Relaxed structures: amorphous La38Bi28Te34 oxide

A learned potential made each cell by melting and quenching, and DFT then relaxed it at 0 K.

A cell of the glass, with its volume free (Bi10La14O62Te13), relaxed in r2SCAN+rVV10:
99
Lattice="11.8776 0 0 0 11.8776 0 0 0 11.8776" pbc="T T T"
O 5.53 2.64 0.182
O 10.375 0.701 0.255
O 3.129 5.151 0.304
O 6.973 0.315 0.383
Bi 11.443 3.307 0.383
O 11.814 5.451 0.533
La 2.931 9.8 0.473
La 7.687 4.009 0.559
O 9.385 8.678 0.552
O 4.344 0.076 0.684
Te 11.027 11.037 1.137
O 8.092 6.36 1.261
Te 5.693 1.261 1.468
O 2.028 7.739 1.531
O 9.709 3.354 1.653
O 5.856 8.129 1.713
La 7.448 10.011 1.694
O 5.879 5.273 1.774
La 2.26 1.013 1.944
Te 9.591 7.363 1.874
O 7.168 2.247 2.224
O 9.468 11.059 2.235
O 0.001 0.251 2.447
La 3.665 4.484 2.456
O 2.48 10.586 2.539
O 4.39 2.07 2.606
O 5.985 11.691 2.769
O 1.389 3.112 2.909
O 11.724 9.002 2.87
Te 6.301 6.707 2.966
Te 0.929 7.449 3.046
La 9.579 1.465 3.08
O 8.605 8.28 3.157
O 4.457 6.63 3.522
O 7.86 5.021 3.897
O 2.084 5.478 3.925
Bi 4.127 9.206 4.054
Te 0.483 4.18 4.196
O 2.036 8.226 4.39
O 10.997 2.74 4.574
Bi 6.696 3.333 4.597
La 0.783 10.48 4.632
O 7.922 0.601 4.682
O 6.413 10.078 4.727
Te 6.094 0.068 4.817
O 4.684 4.17 4.826
O 10.71 0.13 4.95
O 3.776 11.012 5.188
Bi 8.887 5.667 5.712
O 1.342 3.66 5.797
La 3.454 6.147 5.811
O 1.463 0.535 5.89
O 4.496 8.185 5.923
Bi 9.346 10.696 6.053
O 11.152 9.619 6.284
Bi 11.53 1.548 6.383
O 7.647 4.067 6.399
O 7.398 6.884 6.512
Bi 4.176 2.825 6.619
O 1.921 9.743 6.938
O 6.449 11.65 6.956
La 6.4 8.954 7.051
Bi 3.025 11.445 7.13
O 9.846 0.282 7.488
O 1.761 5.912 7.481
O 4.616 4.656 7.584
Te 6.854 1.529 7.767
O 9.382 4.972 8.104
O 8.559 9.363 8.104
Te 1.117 4.309 8.181
O 2.461 2.967 8.275
La 6.743 5.341 8.338
La 0.164 9.516 8.451
O 4.579 9.896 8.624
O 5.285 1.925 8.826
O 5.779 7.475 8.914
Te 3.669 8.314 9.13
O 0.422 11.736 9.074
O 10.488 7.699 9.349
O 7.512 0.398 9.407
La 9.983 0.765 9.749
Te 10.076 5.397 9.777
O 1.696 4.749 9.947
Te 9.008 8.805 9.854
O 2.159 9.306 9.895
O 0.153 2.124 10.158
O 10.123 10.286 10.158
Te 1.65 0.948 10.259
La 4.001 3.615 10.431
O 8.407 5.986 10.391
Bi 5.874 11.421 10.502
O 5.933 4.935 10.552
O 9.755 3.65 10.72
O 4.095 8.064 10.986
La 6.26 7.171 11.335
O 6.724 9.637 11.295
Bi 1.589 6.352 11.448
O 2.357 2.202 11.713
O 1.376 11.612 11.76

A cell of the glass, with its volume free (Bi11La15O65Te13), relaxed in r2SCAN+rVV10:
104
Lattice="12.175 0 0 0 12.175 0 0 0 12.175" pbc="T T T"
O 6.787 3.421 0.029
O 0.702 8.498 0.191
O 7.615 8.791 0.336
Te 5.535 7.956 0.503
O 1.775 2.269 0.617
O 9.35 4.246 0.648
La 5.849 1.013 0.719
La 11.762 3.6 0.667
Bi 10.742 0.113 0.814
O 8.393 1.522 0.758
Bi 2.731 5.37 0.788
O 3.324 11.947 0.839
O 3.775 7.221 0.934
O 0.669 11.891 1.204
O 11.396 6.328 1.325
O 10.278 8.865 1.252
Te 11.959 8.092 1.75
Te 2.209 0.892 1.848
O 4.29 4.391 1.986
La 7.021 4.991 2.019
O 10.846 1.79 2.191
O 4.049 1.727 2.271
O 6.12 7.758 2.294
O 8.674 6.746 2.364
Bi 8.204 8.824 2.389
O 6.823 11.806 2.423
O 6.339 2.591 2.86
O 0.211 4.036 2.858
O 1.793 6.232 3.101
La 8.706 1.86 3.532
Te 4.67 3.221 3.472
O 8.47 4.18 3.586
La 10.445 5.363 3.653
O 4.509 9.973 3.819
Bi 4.192 6.907 3.909
O 5.65 4.904 4.016
Te 1.674 4.643 4.095
Bi 5.686 11.771 4.141
Bi 11.95 1.664 4.196
O 10.438 0.175 4.347
O 11.135 7.514 4.658
Te 2.725 10.199 4.748
O 10.513 2.969 5.002
O 2.95 8.34 5.035
O 6.986 10.345 5.209
O 0.309 5.073 5.32
O 7.591 0.659 5.399
O 2.963 5.637 5.353
O 5.686 7.259 5.401
Bi 11.479 10.796 5.822
O 0.627 0.312 5.895
O 9.402 5.954 5.856
Te 9.572 7.893 5.874
La 6.915 5.371 5.961
O 1.164 9.706 6.004
O 3.708 10.835 6.222
La 1.069 7.245 6.289
Te 8.177 11.358 6.473
O 5.282 3.632 6.69
La 5.41 9.07 6.665
O 8.188 3.511 6.906
Te 3.453 3.407 6.994
La 10.76 4.165 7.166
O 8.007 7.708 7.202
O 10.825 8.309 7.215
Te 7.214 2.065 7.565
O 3.48 1.63 7.716
O 3.288 7.71 7.668
O 8.697 0.794 7.755
O 6.888 10.898 7.785
Bi 1.759 12.163 7.845
O 0.281 5.767 8.015
O 11.6 11.162 7.972
O 6.553 5.854 8.422
O 0.776 1.64 8.712
O 3.43 4.196 8.675
Te 8.372 6.279 8.843
O 10.322 3.076 8.904
O 5.274 8.958 9.142
La 10.741 0.971 9.347
O 7.017 2.508 9.371
Te 3.843 7.748 9.434
Bi 4.877 0.415 9.534
Bi 11.096 9.699 9.505
O 9.376 10.823 9.823
O 2.832 0.016 10.046
Bi 0.613 6.242 10.029
O 8.247 7.784 9.962
O 2.59 8.957 10.059
La 7.318 9.965 10.179
La 2.32 2.639 10.331
La 5.666 4.413 10.266
O 10.813 6.618 10.431
O 8.134 5.166 10.469
O 12.026 11.19 10.725
O 4.623 2.067 10.807
O 0.707 4.327 10.951
O 5.979 11.619 11.139
O 3.623 4.696 11.245
O 10.983 1.686 11.62
Te 8.555 2.946 11.635
La 1.882 10.588 11.6
La 9.246 6.753 12.005
O 6.256 6.327 12.109

A cell of the glass, with its volume free (Bi11La15O65Te13), relaxed in r2SCAN+rVV10:
104
Lattice="12.1659 0 0 0 12.1659 0 0 0 12.1659" pbc="T T T"
O 2.689 10.094 0.023
O 6.254 11.441 0.287
O 11.688 3.155 0.371
O 3.267 1.031 0.612
Bi 5.675 6.25 0.746
Te 1.21 9.147 0.7
O 7.128 8.733 0.909
O 5.236 4.208 1.231
Bi 0.5 4.959 1.178
La 9.124 7.244 1.181
O 9.376 10.019 1.347
Bi 10.713 11.627 1.353
O 10.238 5.001 1.45
O 2.293 3.675 1.672
La 4.307 11.107 1.685
O 2.142 7.978 1.793
Bi 1.635 1.347 2.007
O 8.249 3.156 2.453
Bi 7.471 10.102 2.471
O 11.119 7.844 2.559
O 2.177 11.439 2.673
O 9.402 0.251 2.912
Bi 4.137 3.769 3.073
O 8.056 5.939 3.058
O 5.177 0.291 3.24
Te 7.528 1.726 3.354
O 5.161 9.444 3.374
O 0.255 4.89 3.452
O 8.382 8.486 3.537
O 11.66 11.067 3.663
O 2.613 1.957 3.767
La 10.025 4.258 3.804
O 11.436 2.261 3.942
O 3.698 5.684 3.854
La 1.608 6.855 3.868
Te 10.598 8.723 4.125
O 6.152 2.547 4.547
Bi 1.379 10.67 4.593
Bi 10.521 0.562 4.721
Te 7.948 6.676 4.76
O 0.226 8.546 4.815
O 8.723 2.056 4.852
Bi 4.418 1.027 5.017
O 9.907 7.001 4.97
O 3.057 8.577 5.075
Te 4.861 9.083 5.193
La 1.036 3.303 5.288
O 8.269 4.941 5.508
O 0.916 0.584 5.646
O 3.416 3.418 5.883
O 1.646 5.606 5.931
O 4.604 10.814 5.905
Bi 3.773 5.481 6.262
O 11.156 4.465 6.352
La 7.492 2.936 6.788
O 7.242 9.685 6.876
O 0.649 10.432 7.008
Te 8.959 10.387 6.993
O 5.701 1.375 7.122
Te 11.785 6.104 7.108
O 8.392 12.164 7.128
O 5.63 4.295 7.22
Te 0.728 0.466 7.535
O 1.041 2.375 7.615
O 2.537 0.134 7.987
Te 2.085 9.588 7.98
La 5.99 11.511 8.127
La 3.769 2.456 8.178
O 1.144 7.984 8.293
O 10.435 6.85 8.36
O 3.58 4.947 8.541
O 0.504 5.303 8.582
O 7.625 4.412 8.821
O 9.394 9.927 8.762
Te 5.725 5.02 9.006
O 4.033 7.863 8.989
O 1.363 10.283 9.571
O 4.456 10.407 9.71
La 8.652 6.328 9.798
La 11.356 8.846 9.751
La 0.283 3.292 9.898
O 5.32 3.438 9.911
La 2.281 6.43 9.9
O 6.695 8.636 9.86
O 7.491 11.978 9.913
O 4.796 0.821 9.951
O 2.415 2.29 10.113
Te 10.43 0.442 10.346
O 10.196 2.456 10.367
Te 4.899 8.723 10.406
O 0.12 0.792 10.627
La 2.643 12.121 10.602
O 10.32 5.018 10.93
O 9.589 8.051 11.117
O 10.761 10.729 11.103
La 8.213 10.071 11.218
Bi 6.472 1.035 11.256
O 1.589 4.695 11.271
O 4.353 5.929 11.26
O 0.87 7.966 11.433
La 3.599 3.507 11.723
O 7.514 5.969 11.911
O 9.471 0.563 12.049
Te 9.838 3.654 12.133

A cell of the glass, with its volume free (Bi10La14O62Te13), relaxed in r2SCAN+rVV10:
99
Lattice="11.9324 0 0 0 11.9324 0 0 0 11.9324" pbc="T T T"
La 9.787 0.227 0.153
O 9.74 9.829 0.325
O 5.91 2.069 0.394
O 2.915 7.286 0.627
O 1.325 4.184 0.719
Bi 11.866 6.325 0.689
O 1.765 1.691 0.894
Bi 3.511 5.106 1.034
O 5.608 5.803 1.023
O 8.661 2.264 1.193
Te 7.083 3.277 1.212
La 3.87 0.758 1.263
O 10.717 4.422 1.257
O 7.602 8.07 1.277
O 5.335 10.808 1.289
Te 0.165 2.854 1.416
Bi 5.527 7.741 1.905
O 7.883 11.6 1.982
O 11.039 7.815 2.212
Bi 9.244 9.06 2.222
O 10.825 0.318 2.492
O 4.255 2.938 2.628
O 1.703 11.373 2.934
Te 6.422 10.892 2.973
Bi 0.829 8.82 3.184
O 5.247 0.345 3.47
O 8.331 4.113 3.518
O 0.683 5.201 3.569
O 2.55 7.353 3.609
La 8.732 1.592 3.724
Te 10.08 4.862 3.656
O 6.625 6.506 3.673
Te 0.224 0.156 3.82
Te 2.826 3.019 3.919
O 10.723 3.103 3.941
O 3.343 4.813 4.203
La 6 4.297 4.394
O 11.528 10.385 4.441
O 7.531 11.511 4.569
Te 1.705 6.165 4.793
O 0.301 7.654 4.974
O 8.748 8.487 5.021
O 7.005 2.396 5.208
O 3.954 2.383 5.34
Bi 6.683 7.664 5.393
O 10.117 0.908 5.498
O 10.139 5.024 5.586
O 1.56 3.247 5.773
La 9.323 10.624 5.94
La 5.798 0.617 5.977
O 5.516 5.729 6.173
La 11.055 2.862 6.444
La 10.18 7.275 6.533
O 3.775 7.999 6.559
Te 2.777 9.568 6.558
O 4.142 10.853 6.821
O 7.876 6.695 6.933
Te 2.568 2.38 7.181
O 7.439 11.145 7.247
O 9.774 9.212 7.799
Te 7.764 4.816 7.904
Bi 4.362 6.145 7.882
O 3.723 3.498 8.108
O 1.085 2.998 8.234
O 10.837 4.581 8.171
Bi 6.967 9.118 8.317
O 2.191 9.668 8.322
O 5.862 1.275 8.38
O 10.782 1.298 8.443
Te 0.547 5.438 8.536
O 11.668 7.142 8.517
Bi 8.063 0.962 8.569
Te 11.869 11.717 8.635
O 6.086 4.936 8.837
O 5.538 7.497 8.976
O 8.16 3.225 9.134
O 8.609 5.822 9.251
O 1.483 0.511 9.401
La 3.775 11.341 9.408
O 5.835 10.37 9.659
La 5.507 2.855 10.04
O 7.994 8.636 10.148
La 10.424 8.623 10.143
O 11.079 11.057 10.182
O 0.498 4.964 10.342
O 8.095 0.322 10.552
La 1.86 2.695 10.626
La 9.86 4.225 10.702
O 3.8 1.279 10.767
La 6.849 6.615 10.879
Te 2.617 8.235 10.924
O 3.773 4.263 11.065
O 0.748 8.251 11.207
O 2.971 10.025 11.282
O 10.149 6.508 11.38
O 7.492 4.238 11.581
Bi 6.848 10.077 11.562
O 11.343 2.296 11.65
O 5.489 8.339 11.721

A cell of the glass, with its volume free (Bi11La15O65Te13), relaxed in r2SCAN+rVV10:
104
Lattice="12.3315 0 0 0 12.3315 0 0 0 12.3315" pbc="T T T"
La 1.6 10.064 0.254
O 8.944 7.021 0.438
Bi 10.232 10.653 0.427
O 7.108 9.077 0.531
O 6.579 6.163 0.921
O 4.306 10.349 0.922
Bi 4.081 1.352 1.08
Te 0.996 4.307 1.136
O 12.159 5.749 1.094
La 4.043 5.99 1.127
O 12.05 8.73 1.131
La 6.794 11.554 1.11
O 1.336 0.047 1.232
O 8.881 2.814 1.177
O 2.606 7.846 1.231
O 4.319 3.389 1.474
Te 7.531 7.633 1.712
La 6.692 3.663 2.057
O 6.212 1.325 2.171
Te 9.906 1.756 2.277
O 8.916 0.162 2.366
O 2.051 5.015 2.519
O 5.619 7.952 2.589
Bi 1.037 7.931 2.651
O 1.752 9.948 2.884
Te 1.515 0.2 3.11
O 1.788 2.069 3.084
O 4.97 5.207 3.121
O 6.094 11.149 3.343
O 3.355 12.217 3.278
O 7.7 5.451 3.481
La 4.141 9.813 3.488
O 9.347 2.531 3.901
La 3.586 3.485 4.061
Bi 6.777 0.693 4.203
O 5.824 2.739 4.512
Bi 5.593 6.661 4.483
O 3.532 7.436 4.477
Te 0.1 4.662 4.673
Te 9.056 5.384 4.755
O 12.221 6.483 5.096
Te 10.894 11.605 5.144
O 8.934 7.172 5.34
O 1.803 4.504 5.409
O 11.769 0.822 5.7
O 9.234 12.276 5.672
O 4.472 5.059 5.842
O 4.212 10.374 5.834
O 11.523 3.926 6.115
O 8.166 4.359 6.07
Te 3.626 0.359 6.186
O 5.516 0.475 6.193
La 9.717 2.32 6.296
Bi 2.924 6.423 6.334
O 3.606 2.285 6.397
La 11.001 7.954 6.527
O 11.288 10.447 6.553
La 5.785 3.22 6.934
O 4.71 7.536 7.122
O 7.763 1.637 7.543
Te 7.626 12.024 7.617
O 10.199 6.154 7.7
Bi 4.726 9.59 7.688
Bi 7.942 7.452 7.824
O 6.843 9.427 7.767
Te 0.51 1.752 7.975
O 0.437 8.56 8.033
O 3.352 12.282 7.984
O 11.069 2.333 8.27
O 9.551 8.803 8.26
O 3.439 5.477 8.606
O 6.22 5.237 8.667
O 9.123 11.652 8.736
O 0.235 0.226 9.047
Bi 11.253 4.886 8.961
O 6.488 11.97 9.131
La 11.234 10.515 9.194
Te 4.932 6.475 9.27
O 5.206 2.331 9.42
O 1.299 2.723 9.393
Te 1.43 7.87 9.477
O 0.339 6.388 9.905
O 7.345 7.516 9.92
La 4.198 12.229 10.114
La 7.87 9.868 10.197
La 3.392 3.678 10.289
Bi 6.967 1.915 10.599
O 9.982 5.341 10.563
O 0.451 8.923 10.661
O 5.612 10.23 10.925
O 2.092 11.65 10.914
O 4.77 5.649 11.019
O 3.201 9.095 10.969
O 10.057 9.331 11.092
La 7.711 5.568 11.185
Bi 0.825 0.897 11.305
O 3.009 1.754 11.492
O 11.722 11.48 11.532
O 5.687 0.749 11.87
O 6.716 3.575 11.867
La 11.065 7.218 11.854
O 8.511 11.536 11.868
Te 4.758 8.976 12.03
O 2.178 4.812 12.101

A cell of the glass, with its volume free (Bi10La14O62Te13), relaxed in r2SCAN+rVV10:
99
Lattice="11.966 0 0 0 11.966 0 0 0 11.966" pbc="T T T"
La 5.552 10.792 0.133
O 10.29 4.867 0.724
O 1.978 6.613 0.729
Bi 11.829 6.919 0.684
O 0.071 9.123 0.757
O 7.779 5.655 1.07
O 4.669 5.758 1.072
O 4.477 8.754 1.187
O 7.342 9.592 1.218
La 6.051 3.886 1.375
Bi 2.32 10.053 1.439
Bi 2.746 4.886 1.678
O 3.822 11.58 1.652
O 6.074 0.913 1.769
O 9.02 0.26 1.879
Bi 9.205 10.124 1.944
O 8.372 3.122 1.978
La 6.272 7.568 1.996
Te 9.143 4.938 2.204
Te 4.373 1.263 2.597
O 9.472 7.261 2.666
O 0.156 6.688 2.823
O 1.423 10.435 3.335
O 6.659 5.269 3.482
Te 2.348 7.927 3.612
La 7.859 1.351 3.694
O 5.542 2.524 3.684
O 1.49 3.747 3.825
O 2.982 6.156 3.775
O 8.502 10.563 3.914
Te 11.886 2.687 4.033
Te 10.809 7.688 3.985
O 4.167 0.373 4.255
O 6.727 8.195 4.321
O 3.742 8.87 4.49
O 0.819 1.148 4.611
O 10.047 1.508 4.811
Bi 10.798 11.485 4.847
O 8.138 3.512 5.172
O 10.839 6.257 5.202
O 1.283 7.907 5.18
Te 7.146 5.11 5.289
La 2.419 11.005 5.282
O 9.316 8.369 5.388
Te 7.693 9.349 5.444
La 1.402 5.417 5.583
O 6.883 0.744 5.824
O 11.73 3.415 5.811
La 4.776 2.058 5.976
O 5.636 4.377 6.127
Bi 4.709 8.201 6.454
O 9.391 11.307 6.509
O 0.192 11.413 6.569
O 3.374 6.554 6.706
O 3.038 0.722 6.832
O 2.818 3.785 6.884
La 9.601 2.956 7.143
O 7.508 8.31 7.195
O 3.383 9.698 7.208
La 1.297 2.041 7.315
Te 7.253 0.006 7.521
La 9.674 6.979 7.496
O 0.45 6.205 7.841
O 11.222 8.783 7.778
O 8.853 4.811 8.006
O 5.473 0.527 8.053
Bi 4.076 5.116 8.102
Bi 1.345 8.356 8.072
O 8.014 1.556 8.219
Bi 10.794 10.918 8.155
O 11.217 1.332 8.488
O 0.053 3.743 8.739
O 5.285 7.319 8.674
O 1.029 10.557 9.039
La 3.378 11.343 9.049
O 2.681 6.013 9.424
O 8.243 7.191 9.488
Te 6.719 8.278 9.499
O 2.416 1.965 9.597
Te 0.499 5.388 9.588
O 10.698 6.129 9.834
Bi 5.805 1.998 10.048
Te 11.457 1.975 10.275
O 9.857 2.963 10.337
O 1.207 8.32 10.402
O 4.314 9.688 10.367
La 8.693 5.084 10.533
O 6.996 0.389 10.793
O 4.296 0.605 10.861
Te 0.219 9.938 10.865
O 10.618 0.453 11.025
La 3.794 7.501 11.164
O 6.218 7.501 11.173
O 7.163 3.329 11.295
Te 2.736 2.052 11.485
O 1.499 11.133 11.557
O 4.384 3.024 11.701
O 1.841 3.742 11.83
La 8.631 1.478 11.95
